Relaxed structures from a DFT study of Cu on Ru's site at the basal ⟨a⟩ edge dislocation in Ru (P63/mmc)

They can include metastable forms and reference structures, such as a clean host or a free molecule. Learned potentials proposed many of the starting structures, and made any amorphous part.

The defect in the dipole's cell (CuRu743), relaxed in PBEsol with the first 500 atoms held:
744
Lattice="41.8698 0 0 0.0729 25.5336 2.3305 0 0 9.3219" pbc="T T T"
Ru 9.901 5.577 0.554
Ru 4.471 1.298 0.74
Ru 15.733 1.311 0.733
Ru 7.262 1.406 0.698
Ru 10.095 1.443 0.69
Ru 12.938 1.419 0.696
Ru 4.173 5.471 0.749
Ru 16.022 5.474 0.738
Ru 7.103 5.578 0.681
Ru 13.245 5.621 0.669
Ru 26.88 0.746 0.822
Ru 29.653 0.678 0.839
Ru 32.44 0.684 0.839
Ru 35.215 0.752 0.82
Ru 24.102 0.865 0.804
Ru 37.989 0.869 0.803
Ru 21.319 1.009 0.784
Ru 40.768 1.008 0.784
Ru 1.676 1.15 0.764
Ru 18.534 1.159 0.763
Ru 29.698 4.915 0.788
Ru 32.416 4.92 0.789
Ru 26.981 4.971 0.786
Ru 35.134 4.976 0.785
Ru 24.264 5.072 0.781
Ru 37.849 5.077 0.781
Ru 21.541 5.201 0.775
Ru 40.57 5.202 0.775
Ru 1.43 5.335 0.768
Ru 18.815 5.339 0.767
Ru 8.628 3.496 1.405
Ru 11.547 3.532 1.365
Ru 0.19 3.17 1.537
Ru 20.036 3.173 1.536
Ru 2.963 3.311 1.514
Ru 17.249 3.324 1.504
Ru 5.788 3.47 1.456
Ru 14.428 3.473 1.461
Ru 36.436 7.144 1.549
Ru 38.963 11.541 1.546
Ru 28.304 2.821 1.577
Ru 31.051 2.791 1.58
Ru 33.801 2.825 1.576
Ru 25.554 2.906 1.566
Ru 36.548 2.911 1.566
Ru 22.799 3.031 1.552
Ru 39.3 3.033 1.553
Ru 39.115 7.257 1.551
Ru 20.35 7.39 1.56
Ru 41.782 7.389 1.557
Ru 2.553 7.53 1.575
Ru 17.712 7.539 1.58
Ru 5.15 7.698 1.622
Ru 15.136 7.723 1.636
Ru 41.578 11.687 1.561
Ru 2.316 11.837 1.58
Ru 17.971 11.848 1.583
Ru 4.92 11.984 1.602
Ru 15.368 11.998 1.605
Ru 7.533 12.089 1.621
Ru 10.146 12.115 1.636
Ru 12.755 12.094 1.623
Ru 41.43 16 1.55
Ru 2.19 16.139 1.56
Ru 4.835 16.262 1.568
Ru 7.493 16.35 1.574
Ru 15.468 16.273 1.569
Ru 10.153 16.38 1.577
Ru 12.812 16.356 1.575
Ru 7.663 7.888 1.708
Ru 12.62 7.874 1.74
Ru 10.159 7.818 1.769
Ru 11.422 5.6 2.842
Ru 8.68 5.588 2.918
Ru 8.665 1.425 3.028
Ru 11.523 1.447 3.008
Ru 14.332 1.374 3.049
Ru 5.598 5.536 3.048
Ru 25.491 0.802 3.143
Ru 36.601 0.806 3.144
Ru 22.711 0.936 3.125
Ru 39.378 0.937 3.123
Ru 0.287 1.079 3.105
Ru 19.927 1.083 3.104
Ru 3.072 1.224 3.084
Ru 17.135 1.235 3.081
Ru 5.876 1.366 3.051
Ru 31.057 4.91 3.119
Ru 33.775 4.941 3.117
Ru 25.622 5.018 3.114
Ru 36.492 5.023 3.114
Ru 22.904 5.135 3.109
Ru 39.209 5.138 3.109
Ru 0.062 5.268 3.103
Ru 20.179 5.269 3.102
Ru 2.804 5.402 3.094
Ru 17.424 5.408 3.087
Ru 14.637 5.551 3.055
Ru 39.031 9.393 3.096
Ru 41.662 9.532 3.106
Ru 2.405 9.682 3.123
Ru 17.877 9.694 3.126
Ru 41.514 13.845 3.095
Ru 2.259 13.991 3.11
Ru 4.883 14.128 3.126
Ru 15.413 14.139 3.127
Ru 7.516 14.218 3.138
Ru 12.781 14.225 3.141
Ru 10.149 14.255 3.145
Ru 41.309 18.143 3.099
Ru 2.106 18.274 3.105
Ru 18.208 18.285 3.106
Ru 4.784 18.389 3.108
Ru 15.529 18.399 3.109
Ru 7.47 18.469 3.11
Ru 10.157 18.503 3.111
Ru 12.845 18.476 3.11
Ru 38.25 22.219 3.148
Ru 41.029 22.362 3.119
Ru 1.918 22.499 3.104
Ru 18.419 22.509 3.104
Ru 4.67 22.621 3.091
Ru 15.664 22.633 3.09
Ru 7.418 22.709 3.08
Ru 10.166 22.745 3.076
Ru 12.916 22.717 3.08
Ru 28.269 0.706 3.165
Ru 31.045 0.668 3.172
Ru 33.83 0.711 3.159
Ru 4.992 9.849 3.151
Ru 15.295 9.866 3.158
Ru 7.577 9.971 3.202
Ru 10.145 9.992 3.228
Ru 12.716 9.982 3.209
Ru 10.095 3.496 3.707
Ru 12.965 3.523 3.729
Ru 4.374 3.387 3.818
Ru 15.847 3.402 3.819
Ru 7.219 3.535 3.766
Ru 6.004 24.78 3.836
Ru 14.339 24.794 3.835
Ru 8.776 24.852 3.818
Ru 11.563 24.857 3.816
Ru 29.679 2.797 3.911
Ru 32.426 2.8 3.909
Ru 26.929 2.857 3.902
Ru 35.174 2.863 3.902
Ru 24.178 2.965 3.89
Ru 37.924 2.969 3.89
Ru 21.42 3.101 3.875
Ru 40.679 3.101 3.876
Ru 1.574 3.241 3.858
Ru 18.645 3.248 3.851
Ru 35.094 7.098 3.878
Ru 37.776 7.198 3.88
Ru 21.679 7.32 3.885
Ru 40.451 7.322 3.884
Ru 1.236 7.458 3.894
Ru 19.028 7.463 3.896
Ru 3.858 7.61 3.922
Ru 16.419 7.627 3.931
Ru 40.271 11.614 3.884
Ru 1.012 11.762 3.901
Ru 3.618 11.914 3.922
Ru 16.671 11.926 3.925
Ru 6.225 12.043 3.942
Ru 14.065 12.057 3.946
Ru 40.121 15.926 3.873
Ru 0.873 16.07 3.886
Ru 3.511 16.205 3.895
Ru 16.792 16.215 3.895
Ru 6.163 16.311 3.901
Ru 14.141 16.321 3.902
Ru 8.823 16.374 3.906
Ru 11.482 16.376 3.906
Ru 39.795 20.197 3.889
Ru 0.649 20.329 3.881
Ru 3.369 20.455 3.876
Ru 16.955 20.466 3.876
Ru 6.086 20.557 3.871
Ru 8.803 20.618 3.868
Ru 11.521 20.618 3.868
Ru 14.239 20.567 3.871
Ru 36.747 24.236 3.919
Ru 39.541 24.381 3.892
Ru 0.451 24.524 3.873
Ru 19.899 24.53 3.872
Ru 3.228 24.663 3.855
Ru 17.116 24.674 3.852
Ru 6.408 7.809 3.983
Ru 13.884 7.835 4.021
Ru 8.841 12.116 3.961
Ru 11.449 12.112 3.962
Ru 8.9 7.882 4.086
Ru 11.399 7.853 4.086
Ru 10.269 5.571 5.209
Ru 13.051 5.58 5.301
Ru 21.319 1.009 5.445
Ru 40.768 1.008 5.445
Ru 1.677 1.151 5.426
Ru 18.533 1.158 5.423
Ru 4.471 1.296 5.399
Ru 15.732 1.314 5.398
Ru 7.263 1.408 5.362
Ru 10.099 1.441 5.35
Ru 12.938 1.415 5.354
Ru 29.699 4.918 5.45
Ru 32.417 4.917 5.449
Ru 26.981 4.971 5.446
Ru 35.133 4.976 5.447
Ru 24.264 5.072 5.442
Ru 37.85 5.078 5.442
Ru 21.542 5.2 5.436
Ru 40.57 5.203 5.437
Ru 1.424 5.335 5.429
Ru 18.805 5.34 5.428
Ru 4.2 5.466 5.408
Ru 16.055 5.485 5.403
Ru 6.974 5.611 5.356
Ru 37.711 9.328 5.423
Ru 40.349 9.462 5.431
Ru 1.101 9.605 5.444
Ru 19.177 9.613 5.447
Ru 40.21 13.77 5.416
Ru 0.951 13.918 5.433
Ru 3.57 14.062 5.449
Ru 39.986 18.074 5.423
Ru 0.77 18.21 5.434
Ru 3.444 18.335 5.437
Ru 16.87 18.346 5.438
Ru 6.126 18.435 5.439
Ru 14.188 18.442 5.44
Ru 8.813 18.493 5.441
Ru 11.502 18.498 5.441
Ru 0.54 22.431 5.442
Ru 19.799 22.439 5.442
Ru 3.295 22.563 5.428
Ru 17.041 22.574 5.428
Ru 6.044 22.671 5.416
Ru 8.793 22.734 5.408
Ru 11.54 22.739 5.406
Ru 14.29 22.681 5.415
Ru 26.879 0.745 5.482
Ru 29.655 0.68 5.501
Ru 32.442 0.682 5.499
Ru 35.215 0.753 5.481
Ru 24.102 0.865 5.465
Ru 37.99 0.869 5.463
Ru 3.703 9.761 5.466
Ru 16.585 9.782 5.469
Ru 6.28 9.925 5.505
Ru 14.003 9.938 5.516
Ru 16.725 14.076 5.45
Ru 6.198 14.183 5.463
Ru 8.833 14.246 5.474
Ru 14.098 14.19 5.466
Ru 11.465 14.251 5.474
Ru 39.644 22.291 5.46
Ru 8.864 9.995 5.552
Ru 11.425 9.997 5.553
Ru 8.654 3.524 6.037
Ru 5.778 3.46 6.131
Ru 11.563 3.492 6.06
Ru 14.411 3.491 6.104
Ru 10.173 24.868 6.145
Ru 28.303 2.821 6.237
Ru 31.052 2.791 6.241
Ru 33.8 2.825 6.238
Ru 25.555 2.905 6.227
Ru 36.549 2.911 6.227
Ru 22.8 3.03 6.213
Ru 39.301 3.033 6.214
Ru 0.189 3.17 6.199
Ru 20.034 3.174 6.195
Ru 2.968 3.313 6.171
Ru 17.253 3.323 6.17
Ru 36.436 7.144 6.209
Ru 39.115 7.258 6.212
Ru 20.35 7.39 6.219
Ru 41.782 7.389 6.219
Ru 2.556 7.528 6.234
Ru 17.717 7.541 6.242
Ru 38.963 11.541 6.207
Ru 41.578 11.687 6.222
Ru 2.316 11.837 6.241
Ru 17.971 11.849 6.244
Ru 41.43 15.999 6.211
Ru 2.19 16.139 6.221
Ru 4.835 16.262 6.229
Ru 7.493 16.349 6.235
Ru 15.468 16.273 6.23
Ru 10.152 16.38 6.238
Ru 12.812 16.356 6.235
Ru 38.414 20.13 6.224
Ru 41.158 20.264 6.215
Ru 2.01 20.394 6.209
Ru 18.316 20.404 6.209
Ru 4.727 20.509 6.204
Ru 15.597 20.52 6.204
Ru 7.445 20.594 6.2
Ru 10.162 20.626 6.198
Ru 12.879 20.6 6.2
Ru 38.146 24.308 6.234
Ru 21.291 24.456 6.213
Ru 40.931 24.453 6.213
Ru 1.84 24.595 6.194
Ru 18.507 24.604 6.193
Ru 4.617 24.726 6.174
Ru 15.727 24.736 6.174
Ru 7.388 24.823 6.159
Ru 12.949 24.831 6.153
Ru 5.148 7.696 6.282
Ru 15.139 7.734 6.302
Ru 4.92 11.984 6.263
Ru 15.369 11.998 6.266
Ru 7.533 12.088 6.28
Ru 10.145 12.115 6.297
Ru 12.755 12.094 6.286
Ru 35.341 24.166 6.268
Ru 10.139 7.82 6.431
Ru 7.669 7.877 6.381
Ru 12.633 7.89 6.387
Ru 8.727 5.606 7.514
Ru 11.46 5.591 7.553
Ru 3.073 1.223 7.745
Ru 17.135 1.237 7.741
Ru 5.872 1.363 7.715
Ru 8.673 1.441 7.674
Ru 11.529 1.432 7.689
Ru 14.325 1.382 7.705
Ru 5.578 5.539 7.727
Ru 14.614 5.551 7.693
Ru 7.418 22.709 7.742
Ru 10.167 22.744 7.737
Ru 12.915 22.716 7.74
Ru 28.265 0.705 7.822
Ru 31.051 0.667 7.833
Ru 33.826 0.711 7.824
Ru 25.493 0.8 7.807
Ru 36.601 0.808 7.803
Ru 22.712 0.935 7.785
Ru 39.378 0.937 7.785
Ru 0.286 1.079 7.766
Ru 19.926 1.083 7.765
Ru 31.057 4.91 7.78
Ru 33.775 4.941 7.779
Ru 25.622 5.018 7.775
Ru 36.492 5.023 7.775
Ru 22.904 5.135 7.77
Ru 39.209 5.138 7.77
Ru 0.06 5.268 7.764
Ru 20.178 5.269 7.763
Ru 2.807 5.401 7.752
Ru 17.427 5.41 7.752
Ru 39.031 9.393 7.757
Ru 41.662 9.532 7.768
Ru 2.405 9.682 7.783
Ru 17.878 9.694 7.788
Ru 4.992 9.846 7.812
Ru 15.296 9.871 7.82
Ru 41.515 13.844 7.756
Ru 2.259 13.991 7.771
Ru 4.883 14.127 7.786
Ru 15.413 14.14 7.789
Ru 7.516 14.219 7.8
Ru 12.781 14.225 7.801
Ru 10.149 14.255 7.806
Ru 41.309 18.143 7.761
Ru 2.105 18.275 7.767
Ru 18.207 18.285 7.767
Ru 4.785 18.389 7.769
Ru 15.53 18.399 7.77
Ru 7.469 18.47 7.771
Ru 10.158 18.503 7.772
Ru 12.845 18.476 7.771
Ru 38.255 22.221 7.804
Ru 41.028 22.362 7.781
Ru 1.919 22.499 7.765
Ru 18.419 22.508 7.765
Ru 4.671 22.622 7.751
Ru 15.664 22.633 7.752
Ru 7.572 9.978 7.861
Ru 10.147 9.992 7.889
Ru 12.711 9.979 7.872
Ru 7.233 3.523 8.403
Ru 10.09 3.501 8.373
Ru 12.978 3.547 8.415
Ru 21.419 3.101 8.536
Ru 40.678 3.101 8.538
Ru 1.576 3.241 8.517
Ru 18.647 3.249 8.515
Ru 4.365 3.387 8.488
Ru 15.836 3.402 8.469
Ru 35.094 7.1 8.539
Ru 37.776 7.197 8.541
Ru 21.679 7.32 8.545
Ru 40.451 7.322 8.545
Ru 40.271 11.614 8.545
Ru 40.12 15.926 8.534
Ru 0.873 16.071 8.547
Ru 39.789 20.197 8.549
Ru 0.649 20.33 8.542
Ru 3.37 20.455 8.537
Ru 16.956 20.466 8.537
Ru 6.086 20.557 8.532
Ru 8.803 20.615 8.529
Ru 11.521 20.622 8.529
Ru 14.238 20.566 8.532
Ru 0.45 24.524 8.534
Ru 19.899 24.531 8.533
Ru 3.229 24.663 8.515
Ru 17.116 24.675 8.513
Ru 6.003 24.781 8.498
Ru 8.778 24.85 8.479
Ru 14.338 24.793 8.495
Ru 11.565 24.858 8.479
Ru 29.678 2.797 8.571
Ru 32.425 2.8 8.572
Ru 26.929 2.857 8.563
Ru 35.175 2.863 8.563
Ru 24.178 2.964 8.551
Ru 37.923 2.969 8.551
Ru 1.237 7.458 8.554
Ru 19.03 7.463 8.559
Ru 3.858 7.607 8.583
Ru 16.42 7.631 8.595
Ru 1.012 11.762 8.562
Ru 3.618 11.912 8.583
Ru 16.671 11.928 8.587
Ru 6.224 12.047 8.604
Ru 8.841 12.112 8.62
Ru 11.449 12.118 8.625
Ru 14.064 12.053 8.607
Ru 3.511 16.204 8.556
Ru 16.792 16.216 8.557
Ru 6.163 16.312 8.562
Ru 14.141 16.32 8.564
Ru 8.823 16.373 8.567
Ru 11.483 16.377 8.567
Ru 36.747 24.234 8.578
Ru 39.541 24.382 8.554
Ru 6.411 7.811 8.66
Ru 13.888 7.837 8.66
Ru 8.905 7.877 8.739
Ru 11.405 7.865 8.753
Ru 37.71 9.328 10.084
Ru 40.349 9.461 10.092
Ru 1.102 9.605 10.105
Ru 19.177 9.613 10.107
Ru 3.701 9.763 10.126
Ru 16.581 9.779 10.133
Ru 40.21 13.77 10.077
Ru 0.951 13.918 10.094
Ru 3.57 14.063 10.11
Ru 16.725 14.075 10.112
Ru 6.198 14.181 10.124
Ru 8.833 14.248 10.134
Ru 11.465 14.249 10.136
Ru 14.098 14.192 10.126
Ru 39.985 18.074 10.086
Ru 0.77 18.21 10.094
Ru 3.444 18.335 10.098
Ru 16.87 18.346 10.099
Ru 6.126 18.434 10.101
Ru 14.188 18.444 10.101
Ru 8.813 18.495 10.102
Ru 11.502 18.497 10.102
Ru 39.642 22.291 10.123
Ru 0.54 22.431 10.102
Ru 19.8 22.439 10.104
Ru 3.295 22.563 10.089
Ru 17.041 22.575 10.089
Ru 6.044 22.671 10.077
Ru 8.793 22.735 10.068
Ru 11.541 22.739 10.069
Ru 14.289 22.68 10.076
Ru 6.283 9.923 10.167
Ru 14.004 9.938 10.177
Ru 8.863 10.001 10.21
Ru 11.424 9.991 10.218
Ru 4.617 24.724 10.837
Ru 15.725 24.739 10.833
Ru 7.392 24.823 10.816
Ru 12.953 24.833 10.817
Ru 10.167 24.869 10.807
Ru 38.411 20.131 10.888
Ru 41.159 20.264 10.876
Ru 2.01 20.394 10.87
Ru 18.316 20.404 10.87
Ru 4.728 20.509 10.865
Ru 15.597 20.52 10.865
Ru 7.445 20.593 10.861
Ru 10.162 20.626 10.859
Ru 12.88 20.6 10.861
Ru 35.346 24.169 10.926
Ru 38.145 24.309 10.896
Ru 21.292 24.456 10.874
Ru 40.932 24.453 10.874
Ru 1.84 24.595 10.855
Ru 18.506 24.604 10.854
Cu 28.509 15.539 1.445
Ru 31.033 15.553 1.423
Ru 31.062 7.03 1.546
Ru 25.691 7.135 1.548
Ru 28.376 7.065 1.547
Ru 33.75 7.065 1.547
Ru 28.438 11.314 1.515
Ru 31.071 11.28 1.508
Ru 33.701 11.317 1.516
Ru 25.806 11.395 1.526
Ru 36.337 11.407 1.53
Ru 23.187 11.536 1.544
Ru 33.623 15.557 1.453
Ru 25.951 15.658 1.493
Ru 36.222 15.688 1.504
Ru 23.369 15.841 1.528
Ru 38.814 15.85 1.534
Ru 20.741 16.004 1.549
Ru 23.013 7.253 1.551
Ru 20.576 11.691 1.562
Ru 18.114 16.149 1.561
Ru 28.577 17.665 2.898
Ru 31.074 17.691 2.894
Ru 33.548 17.66 2.936
Ru 28.462 13.41 3.028
Ru 31.068 13.425 3.017
Ru 33.683 13.447 3.036
Ru 25.855 13.537 3.049
Ru 26.068 17.78 3.013
Ru 36.069 17.835 3.035
Ru 28.34 4.935 3.118
Ru 28.409 9.179 3.083
Ru 31.067 9.162 3.079
Ru 33.727 9.186 3.082
Ru 25.753 9.269 3.087
Ru 36.385 9.272 3.088
Ru 23.109 9.388 3.095
Ru 20.483 9.535 3.107
Ru 36.297 13.55 3.053
Ru 23.252 13.687 3.073
Ru 38.903 13.696 3.077
Ru 20.648 13.849 3.093
Ru 18.036 14.001 3.112
Ru 23.505 17.997 3.078
Ru 38.663 18.003 3.084
Ru 20.873 18.148 3.098
Ru 23.97 22.213 3.147
Ru 21.187 22.364 3.122
Ru 26.818 22.03 3.214
Ru 35.441 22.073 3.188
Ru 32.567 22.01 3.28
Ru 29.671 22.054 3.265
Ru 29.755 11.282 3.844
Ru 32.385 11.293 3.84
Ru 29.786 15.545 3.757
Ru 32.352 15.541 3.759
Ru 27.215 15.595 3.801
Ru 34.934 15.61 3.81
Ru 24.635 15.753 3.845
Ru 29.718 7.035 3.876
Ru 32.406 7.043 3.876
Ru 27.032 7.091 3.877
Ru 24.351 7.193 3.88
Ru 27.121 11.342 3.855
Ru 35.021 11.353 3.853
Ru 24.495 11.463 3.866
Ru 37.65 11.472 3.868
Ru 21.88 11.613 3.883
Ru 19.273 11.77 3.903
Ru 37.515 15.771 3.851
Ru 22.048 15.925 3.87
Ru 19.429 16.078 3.886
Ru 25.166 20.046 3.913
Ru 37.018 20.066 3.91
Ru 22.419 20.199 3.888
Ru 19.679 20.338 3.882
Ru 25.49 24.22 3.919
Ru 22.687 24.38 3.894
Ru 28.22 19.938 4.008
Ru 34.235 19.927 3.966
Ru 28.28 24.122 3.964
Ru 31.124 24.096 3.969
Ru 33.954 24.126 3.956
Ru 30.987 19.963 4.106
Ru 29.816 17.686 5.226
Ru 32.314 17.66 5.216
Ru 27.34 17.706 5.272
Ru 34.807 17.724 5.334
Ru 27.079 9.214 5.416
Ru 29.738 9.16 5.411
Ru 32.398 9.163 5.411
Ru 35.057 9.224 5.415
Ru 24.428 9.322 5.422
Ru 21.794 9.46 5.431
Ru 29.769 13.424 5.352
Ru 32.374 13.421 5.354
Ru 27.155 13.476 5.371
Ru 34.992 13.492 5.375
Ru 24.554 13.611 5.393
Ru 37.601 13.619 5.396
Ru 21.95 13.769 5.414
Ru 19.342 13.926 5.434
Ru 24.807 17.91 5.389
Ru 37.359 17.923 5.395
Ru 22.197 18.074 5.42
Ru 19.543 18.218 5.433
Ru 25.376 22.132 5.498
Ru 36.844 22.144 5.501
Ru 22.575 22.29 5.465
Ru 28.255 22.017 5.587
Ru 31.128 22.038 5.609
Ru 34.002 22.002 5.554
Ru 31.06 15.545 6.082
Ru 28.501 15.554 6.098
Ru 33.636 15.565 6.115
Ru 31.063 7.034 6.207
Ru 25.691 7.139 6.209
Ru 28.375 7.061 6.209
Ru 33.75 7.066 6.208
Ru 23.013 7.253 6.212
Ru 28.439 11.314 6.176
Ru 31.07 11.282 6.171
Ru 33.704 11.318 6.178
Ru 25.808 11.397 6.189
Ru 36.337 11.406 6.191
Ru 23.186 11.536 6.205
Ru 20.576 11.691 6.224
Ru 25.941 15.67 6.161
Ru 36.224 15.685 6.165
Ru 23.35 15.842 6.192
Ru 38.815 15.85 6.194
Ru 20.741 16.004 6.21
Ru 18.113 16.149 6.222
Ru 23.797 20.13 6.229
Ru 21.042 20.269 6.215
Ru 24.085 24.302 6.236
Ru 26.588 19.984 6.261
Ru 35.619 19.996 6.271
Ru 29.697 24.09 6.31
Ru 32.552 24.111 6.29
Ru 26.887 24.162 6.268
Ru 32.555 19.951 6.4
Ru 29.786 19.945 6.452
Ru 31.061 17.702 7.533
Ru 28.595 17.659 7.562
Ru 33.556 17.651 7.612
Ru 28.408 9.188 7.743
Ru 31.067 9.155 7.74
Ru 33.727 9.186 7.744
Ru 25.752 9.262 7.748
Ru 36.385 9.272 7.75
Ru 28.463 13.446 7.695
Ru 31.068 13.424 7.679
Ru 33.684 13.448 7.694
Ru 25.853 13.538 7.71
Ru 36.297 13.551 7.716
Ru 23.252 13.69 7.734
Ru 38.904 13.695 7.738
Ru 26.087 17.814 7.686
Ru 36.07 17.831 7.695
Ru 23.511 17.998 7.736
Ru 38.666 18.001 7.743
Ru 28.34 4.938 7.778
Ru 23.109 9.388 7.756
Ru 20.483 9.535 7.768
Ru 20.648 13.848 7.756
Ru 18.036 14.002 7.773
Ru 20.873 18.148 7.759
Ru 23.972 22.214 7.813
Ru 21.184 22.365 7.782
Ru 32.586 22.041 7.914
Ru 26.795 22.065 7.855
Ru 35.43 22.063 7.863
Ru 29.677 21.998 7.954
Ru 32.349 15.536 8.428
Ru 29.788 15.556 8.421
Ru 29.719 7.036 8.538
Ru 32.407 7.041 8.537
Ru 27.032 7.09 8.539
Ru 24.351 7.192 8.541
Ru 27.121 11.344 8.51
Ru 29.757 11.285 8.501
Ru 32.386 11.296 8.504
Ru 35.021 11.355 8.515
Ru 24.495 11.466 8.528
Ru 37.65 11.471 8.529
Ru 21.881 11.613 8.545
Ru 27.221 15.603 8.458
Ru 34.931 15.612 8.471
Ru 24.647 15.759 8.507
Ru 37.516 15.769 8.514
Ru 22.05 15.926 8.532
Ru 19.431 16.078 8.547
Ru 19.68 20.337 8.543
Ru 19.273 11.77 8.564
Ru 27.976 19.914 8.635
Ru 34.108 19.962 8.64
Ru 25.202 20.063 8.574
Ru 37.045 20.06 8.569
Ru 22.407 20.198 8.55
Ru 28.284 24.116 8.623
Ru 31.122 24.094 8.627
Ru 33.957 24.13 8.62
Ru 25.486 24.229 8.585
Ru 22.686 24.379 8.554
Ru 31.306 19.935 8.77
Ru 29.82 17.792 9.829
Ru 32.3 17.646 9.905
Ru 29.755 13.394 10.016
Ru 32.367 13.43 10.019
Ru 27.172 13.452 10.036
Ru 34.989 13.491 10.036
Ru 27.378 17.7 9.998
Ru 34.8 17.726 9.977
Ru 24.82 17.906 10.036
Ru 27.079 9.215 10.075
Ru 29.737 9.16 10.071
Ru 32.397 9.163 10.072
Ru 35.057 9.223 10.077
Ru 24.428 9.321 10.083
Ru 21.793 9.46 10.092
Ru 24.555 13.608 10.051
Ru 37.599 13.621 10.057
Ru 21.953 13.772 10.077
Ru 19.343 13.926 10.095
Ru 37.358 17.924 10.057
Ru 22.201 18.073 10.082
Ru 19.545 18.218 10.094
Ru 22.573 22.289 10.124
Ru 28.241 21.983 10.226
Ru 33.987 22.014 10.235
Ru 25.386 22.136 10.17
Ru 36.854 22.145 10.153
Ru 31.143 22.037 10.261
Ru 26.588 19.973 10.941
Ru 35.635 19.995 10.913
Ru 23.8 20.125 10.885
Ru 21.043 20.268 10.876
Ru 26.896 24.152 10.936
Ru 24.084 24.3 10.899
Ru 29.691 24.102 10.95
Ru 32.548 24.097 10.966
Ru 32.546 19.935 11.102
Ru 29.806 19.964 11.106
